Relaxed structures from a DFT study of Al(CH3CH(CH2)CH3)2(acac) adsorbed on Al-terminated RuAl(100)

They can include metastable forms and reference structures, such as a clean host or a free molecule. Learned potentials proposed many of the starting structures, and made any amorphous part.

A slab (Al73C13H25O2Ru54), relaxed in rev-vdW-DF2 with the first 72 atoms held:
167
Lattice="12.6974 0 0 0 12.6974 0 0 0 30" pbc="T T F"
Al 0 0 6
Al 4.233 0 6
Al 8.465 0 6
Al 2.116 2.116 6
Al 6.349 2.116 6
Al 10.581 2.116 6
Al 0 4.233 6
Al 4.233 4.233 6
Al 8.465 4.233 6
Al 2.116 6.349 6
Al 6.349 6.349 6
Al 10.581 6.349 6
Al 0 8.465 6
Al 4.233 8.465 6
Al 8.465 8.465 6
Al 2.116 10.581 6
Al 6.349 10.581 6
Al 10.581 10.581 6
Ru 2.116 0 7.496
Ru 6.349 0 7.496
Ru 10.581 0 7.496
Ru 0 2.116 7.496
Ru 4.233 2.116 7.496
Ru 8.465 2.116 7.496
Ru 2.116 4.233 7.496
Ru 6.349 4.233 7.496
Ru 10.581 4.233 7.496
Ru 0 6.349 7.496
Ru 4.233 6.349 7.496
Ru 8.465 6.349 7.496
Ru 2.116 8.465 7.496
Ru 6.349 8.465 7.496
Ru 10.581 8.465 7.496
Ru 0 10.581 7.496
Ru 4.233 10.581 7.496
Ru 8.465 10.581 7.496
Al 0 0 8.993
Al 4.233 0 8.993
Al 8.465 0 8.993
Al 2.116 2.116 8.993
Al 6.349 2.116 8.993
Al 10.581 2.116 8.993
Al 0 4.233 8.993
Al 4.233 4.233 8.993
Al 8.465 4.233 8.993
Al 2.116 6.349 8.993
Al 6.349 6.349 8.993
Al 10.581 6.349 8.993
Al 0 8.465 8.993
Al 4.233 8.465 8.993
Al 8.465 8.465 8.993
Al 2.116 10.581 8.993
Al 6.349 10.581 8.993
Al 10.581 10.581 8.993
Ru 2.116 0 10.489
Ru 6.349 0 10.489
Ru 10.581 0 10.489
Ru 0 2.116 10.489
Ru 4.233 2.116 10.489
Ru 8.465 2.116 10.489
Ru 2.116 4.233 10.489
Ru 6.349 4.233 10.489
Ru 10.581 4.233 10.489
Ru 0 6.349 10.489
Ru 4.233 6.349 10.489
Ru 8.465 6.349 10.489
Ru 2.116 8.465 10.489
Ru 6.349 8.465 10.489
Ru 10.581 8.465 10.489
Ru 0 10.581 10.489
Ru 4.233 10.581 10.489
Ru 8.465 10.581 10.489
Al 6.348 10.584 11.95
Al 4.234 0 11.951
Al 8.472 0.014 11.965
Al 2.118 2.12 11.955
Al 6.363 2.123 11.965
Al 10.577 2.092 11.962
Al 0.013 4.237 11.963
Al 4.235 4.233 11.967
Al 8.442 4.227 11.962
Al 2.11 6.343 11.962
Al 6.342 6.343 11.956
Al 10.587 6.359 11.966
Al 4.229 8.465 11.952
Al 8.47 8.47 11.953
Al 12.692 8.458 11.961
Al 2.117 10.578 11.952
Al 10.581 10.581 11.967
Al 12.693 12.694 11.957
Ru 10.564 4.212 13.437
Ru 6.352 0.004 13.519
Ru 4.239 2.116 13.526
Ru 12.684 2.121 13.515
Ru 8.47 6.342 13.497
Ru 12.676 6.331 13.549
Ru 4.228 6.351 13.531
Ru 2.114 8.463 13.525
Ru 6.342 8.47 13.516
Ru 0.003 10.575 13.527
Ru 4.232 10.582 13.534
Ru 8.464 10.587 13.524
Ru 2.121 12.692 13.521
Ru 10.586 0.02 13.559
Ru 8.503 2.155 13.58
Ru 2.101 4.23 13.554
Ru 6.371 4.236 13.563
Ru 10.579 8.442 13.554
Al 0.004 0.008 14.767
Al 4.24 0.004 14.774
Al 8.467 0.021 14.769
Al 2.107 2.11 14.754
Al 6.371 2.116 14.772
Al 4.237 4.232 14.775
Al 12.628 4.214 14.839
Al 2.096 6.345 14.779
Al 6.365 6.357 14.765
Al 12.692 8.447 14.779
Al 4.23 8.464 14.778
Al 8.459 8.454 14.755
Al 2.114 10.578 14.778
Al 6.354 10.587 14.769
Al 10.579 10.58 14.77
Al 10.615 2.156 14.939
Al 8.512 4.289 14.933
Al 10.553 6.272 14.882
O 10.79 2.58 16.824
O 8.985 4.549 16.777
C 10.101 5.511 16.903
H 8.469 12.665 16.906
H 7.024 1.947 17.116
C 11.79 3.588 17.052
H 0.723 2.184 17.235
C 11.361 4.901 17.238
H 8.8 7.19 17.309
H 12.122 5.59 17.621
H 6.071 12.315 17.575
C 0.298 3.047 17.774
C 9.67 6.684 17.763
C 8.122 0.266 17.935
C 7.787 1.763 17.904
Al 9.292 3.072 17.868
H 1.081 3.814 17.876
H 10.482 7.422 17.854
H 7.142 11.017 18.179
C 6.907 12.093 18.257
H 10.22 0.447 18.542
H 7.251 2 18.847
H 0.014 2.7 18.782
H 9.374 6.359 18.775
H 9.502 11.549 18.866
C 9.298 12.631 18.858
H 6.564 12.291 19.286
H 7.259 4.424 19.527
C 9.894 3.527 19.712
H 10.406 4.507 19.763
H 9.073 0.242 19.893
H 10.673 2.789 19.989
C 7.713 4.546 20.525
H 8.139 5.562 20.57
H 8.314 2.504 20.778
C 8.798 3.5 20.796
H 6.904 4.492 21.271
C 9.381 3.695 22.2
H 9.875 4.677 22.277
H 10.133 2.925 22.427
H 8.601 3.649 22.977

A slab (Al73C13H25O2Ru54), relaxed in rev-vdW-DF2 with the first 72 atoms held:
167
Lattice="12.6974 0 0 0 12.6974 0 0 0 30" pbc="T T F"
Al 0 0 6
Al 4.233 0 6
Al 8.465 0 6
Al 2.116 2.116 6
Al 6.349 2.116 6
Al 10.581 2.116 6
Al 0 4.233 6
Al 4.233 4.233 6
Al 8.465 4.233 6
Al 2.116 6.349 6
Al 6.349 6.349 6
Al 10.581 6.349 6
Al 0 8.465 6
Al 4.233 8.465 6
Al 8.465 8.465 6
Al 2.116 10.581 6
Al 6.349 10.581 6
Al 10.581 10.581 6
Ru 2.116 0 7.496
Ru 6.349 0 7.496
Ru 10.581 0 7.496
Ru 0 2.116 7.496
Ru 4.233 2.116 7.496
Ru 8.465 2.116 7.496
Ru 2.116 4.233 7.496
Ru 6.349 4.233 7.496
Ru 10.581 4.233 7.496
Ru 0 6.349 7.496
Ru 4.233 6.349 7.496
Ru 8.465 6.349 7.496
Ru 2.116 8.465 7.496
Ru 6.349 8.465 7.496
Ru 10.581 8.465 7.496
Ru 0 10.581 7.496
Ru 4.233 10.581 7.496
Ru 8.465 10.581 7.496
Al 0 0 8.993
Al 4.233 0 8.993
Al 8.465 0 8.993
Al 2.116 2.116 8.993
Al 6.349 2.116 8.993
Al 10.581 2.116 8.993
Al 0 4.233 8.993
Al 4.233 4.233 8.993
Al 8.465 4.233 8.993
Al 2.116 6.349 8.993
Al 6.349 6.349 8.993
Al 10.581 6.349 8.993
Al 0 8.465 8.993
Al 4.233 8.465 8.993
Al 8.465 8.465 8.993
Al 2.116 10.581 8.993
Al 6.349 10.581 8.993
Al 10.581 10.581 8.993
Ru 2.116 0 10.489
Ru 6.349 0 10.489
Ru 10.581 0 10.489
Ru 0 2.116 10.489
Ru 4.233 2.116 10.489
Ru 8.465 2.116 10.489
Ru 2.116 4.233 10.489
Ru 6.349 4.233 10.489
Ru 10.581 4.233 10.489
Ru 0 6.349 10.489
Ru 4.233 6.349 10.489
Ru 8.465 6.349 10.489
Ru 2.116 8.465 10.489
Ru 6.349 8.465 10.489
Ru 10.581 8.465 10.489
Ru 0 10.581 10.489
Ru 4.233 10.581 10.489
Ru 8.465 10.581 10.489
Al 0.001 0.001 11.951
Al 8.461 0.006 11.956
Al 2.116 2.116 11.95
Al 6.349 2.113 11.965
Al 10.582 2.119 11.953
Al 4.236 4.234 11.956
Al 8.46 4.239 11.962
Al 12.695 4.232 11.952
Al 6.352 6.337 11.961
Al 2.115 6.353 11.957
Al 10.576 6.354 11.961
Al 4.208 8.467 11.962
Al 8.475 8.458 11.968
Al 12.696 8.465 11.967
Al 2.13 10.574 11.965
Al 6.345 10.602 11.961
Al 10.588 10.576 11.954
Al 4.239 12.684 11.962
Ru 6.328 8.483 13.439
Ru 10.588 0.005 13.521
Ru 0.001 2.116 13.535
Ru 4.232 2.11 13.526
Ru 8.468 2.119 13.532
Ru 2.111 4.228 13.521
Ru 6.347 4.245 13.549
Ru 10.58 4.234 13.526
Ru 12.692 6.347 13.527
Ru 4.237 6.368 13.526
Ru 8.452 6.371 13.546
Ru 0.005 10.583 13.526
Ru 8.46 10.573 13.494
Ru 2.118 12.696 13.514
Ru 2.134 8.462 13.558
Ru 10.558 8.467 13.559
Ru 4.272 10.544 13.572
Ru 6.352 12.672 13.559
Al 2.121 2.109 14.776
Al 6.347 2.108 14.771
Al 10.579 2.118 14.778
Al 4.227 4.241 14.755
Al 12.696 4.235 14.779
Al 8.461 4.252 14.777
Al 2.122 6.343 14.768
Al 6.338 6.414 14.815
Al 10.565 6.353 14.781
Al 12.695 8.466 14.771
Al 2.139 10.582 14.767
Al 10.565 10.586 14.76
Al 0.01 12.693 14.777
Al 4.23 12.678 14.765
Al 8.47 12.677 14.764
Al 4.269 8.446 14.944
Al 8.391 8.491 14.905
Al 6.415 10.531 14.933
O 4.655 8.332 16.848
O 6.694 10.04 16.775
H 4.355 12.021 16.789
C 7.63 8.888 16.886
C 5.613 7.317 17.131
H 4.15 5.735 17.217
C 6.945 7.652 17.243
H 9.302 10.149 17.432
H 6.269 0.711 17.645
H 7.597 6.859 17.628
H 3.848 1.656 17.744
C 5.024 6.099 17.78
C 8.757 9.277 17.831
H 3.091 11.406 17.847
C 4.186 11.564 17.793
H 5.762 5.287 17.852
H 9.478 8.45 17.939
Al 5.209 9.848 17.869
C 6.091 0.304 18.657
C 3.737 1.183 18.737
H 4.676 6.35 18.797
H 8.381 9.544 18.835
H 6.758 12.133 18.777
C 4.614 12.626 18.826
H 2.672 0.937 18.873
H 2.84 8.657 19.091
H 6.396 1.069 19.388
H 4.016 1.93 19.498
C 5.493 9.267 19.75
H 5.903 8.242 19.825
H 4.488 12.201 19.839
C 3.101 8.457 20.144
H 3.389 7.395 20.217
H 6.276 9.916 20.191
C 4.235 9.36 20.642
H 3.859 10.4 20.606
H 2.19 8.592 20.748
C 4.556 9.042 22.106
H 4.932 8.01 22.199
H 5.333 9.716 22.496
H 3.667 9.137 22.75

A slab (Al73C13H25O2Ru54), relaxed in rev-vdW-DF2 with the first 72 atoms held:
167
Lattice="12.6974 0 0 0 12.6974 0 0 0 30" pbc="T T F"
Al 0 0 6
Al 4.233 0 6
Al 8.465 0 6
Al 2.116 2.116 6
Al 6.349 2.116 6
Al 10.581 2.116 6
Al 0 4.233 6
Al 4.233 4.233 6
Al 8.465 4.233 6
Al 2.116 6.349 6
Al 6.349 6.349 6
Al 10.581 6.349 6
Al 0 8.465 6
Al 4.233 8.465 6
Al 8.465 8.465 6
Al 2.116 10.581 6
Al 6.349 10.581 6
Al 10.581 10.581 6
Ru 2.116 0 7.496
Ru 6.349 0 7.496
Ru 10.581 0 7.496
Ru 0 2.116 7.496
Ru 4.233 2.116 7.496
Ru 8.465 2.116 7.496
Ru 2.116 4.233 7.496
Ru 6.349 4.233 7.496
Ru 10.581 4.233 7.496
Ru 0 6.349 7.496
Ru 4.233 6.349 7.496
Ru 8.465 6.349 7.496
Ru 2.116 8.465 7.496
Ru 6.349 8.465 7.496
Ru 10.581 8.465 7.496
Ru 0 10.581 7.496
Ru 4.233 10.581 7.496
Ru 8.465 10.581 7.496
Al 0 0 8.993
Al 4.233 0 8.993
Al 8.465 0 8.993
Al 2.116 2.116 8.993
Al 6.349 2.116 8.993
Al 10.581 2.116 8.993
Al 0 4.233 8.993
Al 4.233 4.233 8.993
Al 8.465 4.233 8.993
Al 2.116 6.349 8.993
Al 6.349 6.349 8.993
Al 10.581 6.349 8.993
Al 0 8.465 8.993
Al 4.233 8.465 8.993
Al 8.465 8.465 8.993
Al 2.116 10.581 8.993
Al 6.349 10.581 8.993
Al 10.581 10.581 8.993
Ru 2.116 0 10.489
Ru 6.349 0 10.489
Ru 10.581 0 10.489
Ru 0 2.116 10.489
Ru 4.233 2.116 10.489
Ru 8.465 2.116 10.489
Ru 2.116 4.233 10.489
Ru 6.349 4.233 10.489
Ru 10.581 4.233 10.489
Ru 0 6.349 10.489
Ru 4.233 6.349 10.489
Ru 8.465 6.349 10.489
Ru 2.116 8.465 10.489
Ru 6.349 8.465 10.489
Ru 10.581 8.465 10.489
Ru 0 10.581 10.489
Ru 4.233 10.581 10.489
Ru 8.465 10.581 10.489
Al 0.005 0.006 11.956
Al 8.464 0.001 11.95
Al 2.116 2.113 11.967
Al 6.348 2.116 11.95
Al 10.581 2.119 11.953
Al 0.005 4.239 11.962
Al 4.229 4.233 11.957
Al 8.467 4.232 11.952
Al 2.113 6.336 11.961
Al 6.35 6.352 11.957
Al 10.587 6.355 11.961
Al 4.257 8.466 11.961
Al 8.467 8.464 11.967
Al 12.687 8.458 11.968
Al 2.119 10.603 11.96
Al 6.335 10.574 11.963
Al 10.575 10.576 11.954
Al 4.226 12.685 11.963
Ru 2.139 8.483 13.438
Ru 10.575 0.006 13.521
Ru 4.233 2.108 13.53
Ru 8.464 2.117 13.534
Ru 12.695 2.12 13.532
Ru 2.119 4.245 13.55
Ru 6.354 4.227 13.521
Ru 10.583 4.235 13.527
Ru 8.471 6.347 13.528
Ru 0.014 6.372 13.549
Ru 4.229 6.367 13.526
Ru 0.005 10.574 13.493
Ru 8.461 10.583 13.524
Ru 6.346 12.696 13.511
Ru 6.331 8.461 13.558
Ru 10.605 8.467 13.559
Ru 4.192 10.544 13.567
Ru 2.114 12.673 13.562
Al 2.118 2.108 14.776
Al 6.346 2.107 14.774
Al 10.583 2.119 14.778
Al 4.238 4.24 14.755
Al 8.467 4.235 14.779
Al 0.004 4.253 14.778
Al 6.343 6.343 14.768
Al 2.129 6.415 14.819
Al 10.598 6.354 14.782
Al 8.467 8.467 14.771
Al 6.327 10.583 14.758
Al 10.597 10.587 14.759
Al 4.239 12.671 14.772
Al 8.454 12.693 14.775
Al 12.693 12.678 14.764
Al 4.197 8.446 14.942
Al 0.078 8.494 14.901
Al 2.054 10.532 14.929
O 3.808 8.329 16.848
O 1.783 10.056 16.773
C 0.842 8.909 16.887
H 3.891 12.091 16.86
C 2.842 7.318 17.123
H 4.288 5.72 17.218
C 1.512 7.668 17.244
H 5.401 11.24 17.248
H 11.858 10.174 17.392
H 0.853 6.882 17.628
H 5.077 1.53 17.711
C 4.404 11.495 17.66
C 3.426 6.106 17.788
C 12.397 9.307 17.81
H 2.681 5.303 17.888
H 11.676 8.481 17.916
Al 3.273 9.851 17.862
H 6.494 0.559 18.186
H 2.719 0.827 18.515
C 5.508 0.917 18.524
H 3.793 6.373 18.794
H 0.059 9.588 18.816
C 4.574 12.445 18.858
C 3.216 0.272 19.331
H 5.671 9.267 19.294
H 5.662 1.575 19.395
H 2.543 12.153 19.635
H 2.566 8.193 19.714
C 2.888 9.252 19.723
H 5.038 11.879 19.686
H 5.228 7.715 20.04
H 2.005 9.802 20.104
H 3.323 0.957 20.186
C 5.343 8.794 20.236
C 4.03 9.393 20.751
H 4.202 10.47 20.931
H 6.156 8.913 20.968
H 3.483 7.682 21.981
C 3.653 8.765 22.098
H 2.727 9.207 22.494
H 4.447 8.902 22.85

A slab (Al73C13H25O2Ru54), relaxed in rev-vdW-DF2 with the first 72 atoms held:
167
Lattice="12.6974 0 0 0 12.6974 0 0 0 30" pbc="T T F"
Al 0 0 6
Al 4.233 0 6
Al 8.465 0 6
Al 2.116 2.116 6
Al 6.349 2.116 6
Al 10.581 2.116 6
Al 0 4.233 6
Al 4.233 4.233 6
Al 8.465 4.233 6
Al 2.116 6.349 6
Al 6.349 6.349 6
Al 10.581 6.349 6
Al 0 8.465 6
Al 4.233 8.465 6
Al 8.465 8.465 6
Al 2.116 10.581 6
Al 6.349 10.581 6
Al 10.581 10.581 6
Ru 2.116 0 7.496
Ru 6.349 0 7.496
Ru 10.581 0 7.496
Ru 0 2.116 7.496
Ru 4.233 2.116 7.496
Ru 8.465 2.116 7.496
Ru 2.116 4.233 7.496
Ru 6.349 4.233 7.496
Ru 10.581 4.233 7.496
Ru 0 6.349 7.496
Ru 4.233 6.349 7.496
Ru 8.465 6.349 7.496
Ru 2.116 8.465 7.496
Ru 6.349 8.465 7.496
Ru 10.581 8.465 7.496
Ru 0 10.581 7.496
Ru 4.233 10.581 7.496
Ru 8.465 10.581 7.496
Al 0 0 8.993
Al 4.233 0 8.993
Al 8.465 0 8.993
Al 2.116 2.116 8.993
Al 6.349 2.116 8.993
Al 10.581 2.116 8.993
Al 0 4.233 8.993
Al 4.233 4.233 8.993
Al 8.465 4.233 8.993
Al 2.116 6.349 8.993
Al 6.349 6.349 8.993
Al 10.581 6.349 8.993
Al 0 8.465 8.993
Al 4.233 8.465 8.993
Al 8.465 8.465 8.993
Al 2.116 10.581 8.993
Al 6.349 10.581 8.993
Al 10.581 10.581 8.993
Ru 2.116 0 10.489
Ru 6.349 0 10.489
Ru 10.581 0 10.489
Ru 0 2.116 10.489
Ru 4.233 2.116 10.489
Ru 8.465 2.116 10.489
Ru 2.116 4.233 10.489
Ru 6.349 4.233 10.489
Ru 10.581 4.233 10.489
Ru 0 6.349 10.489
Ru 4.233 6.349 10.489
Ru 8.465 6.349 10.489
Ru 2.116 8.465 10.489
Ru 6.349 8.465 10.489
Ru 10.581 8.465 10.489
Ru 0 10.581 10.489
Ru 4.233 10.581 10.489
Ru 8.465 10.581 10.489
Al 6.346 6.349 11.949
Al 4.236 0.004 11.957
Al 8.472 0.005 11.961
Al 2.14 2.121 11.963
Al 6.346 2.116 11.966
Al 10.57 2.111 11.964
Al 4.217 4.225 11.965
Al 8.461 4.228 11.953
Al 0.005 4.256 11.963
Al 2.108 6.334 11.966
Al 10.586 6.354 11.955
Al -0.001 8.464 11.967
Al 4.232 8.464 11.95
Al 8.464 8.469 11.952
Al 2.112 10.579 11.955
Al 6.351 10.581 11.952
Al 10.587 10.588 11.962
Al 12.693 12.686 11.965
Ru 0.02 2.135 13.437
Ru 2.111 0.013 13.509
Ru 10.601 0.02 13.549
Ru 6.342 4.234 13.523
Ru 10.59 4.229 13.501
Ru 4.228 6.346 13.516
Ru 8.46 6.356 13.516
Ru 2.116 8.459 13.525
Ru 6.348 8.466 13.533
Ru 10.579 8.471 13.53
Ru 4.238 10.575 13.521
Ru 8.467 10.584 13.525
Ru 6.354 12.695 13.529
Ru 4.21 2.111 13.563
Ru 8.484 2.119 13.551
Ru 2.076 4.193 13.585
Ru 12.693 6.327 13.563
Ru 0.002 10.6 13.556
Al 8.485 0.006 14.778
Al 6.348 2.119 14.771
Al 4.211 4.231 14.766
Al 8.474 4.239 14.752
Al 2.116 6.328 14.773
Al 6.342 6.345 14.768
Al 10.573 6.336 14.765
Al 0.001 8.463 14.773
Al 4.228 8.456 14.774
Al 8.466 8.467 14.777
Al 2.122 10.593 14.755
Al 6.352 10.583 14.778
Al 10.585 10.602 14.779
Al 4.221 12.691 14.768
Al 0.023 0.075 14.859
Al 2.071 2.073 14.946
Al 10.653 2.142 14.862
Al 12.646 4.187 14.938
O 1.612 1.853 16.819
O 12.403 3.723 16.791
H 4.245 4.401 16.819
C 11.419 2.652 16.939
C 0.552 0.863 16.975
C 11.956 1.37 17.224
H 9.757 3.998 17.254
H 2.199 5.646 17.262
H 1.915 11.91 17.269
H 11.233 0.635 17.597
C 10.222 3.123 17.738
H 4.465 6.741 17.665
H 9.461 2.33 17.812
H 0.25 11.591 17.828
C 1.034 12.361 17.757
Al 1.176 3.333 17.889
C 3.996 4.623 17.894
C 2.482 4.841 17.976
H 5.876 5.733 18.097
H 4.006 2.48 18.318
C 4.794 5.875 18.26
H 5.58 3.277 18.553
C 4.492 3.404 18.67
H 10.516 3.422 18.758
H 1.333 12.653 18.777
H 2.266 5.284 18.972
H 4.642 6.12 19.324
C 0.488 2.914 19.712
H 4.281 3.516 19.745
H 12.54 2.016 19.759
H 12.491 3.764 19.887
H 2.787 1.361 19.997
H 2.204 3.687 20.791
C 2.245 1.547 20.936
C 1.469 2.865 20.9
H 1.551 0.704 21.096
H 2.979 1.532 21.757
C 0.747 3.081 22.236
H 0.226 4.05 22.252
H 12.69 2.293 22.394
H 1.447 3.056 23.087
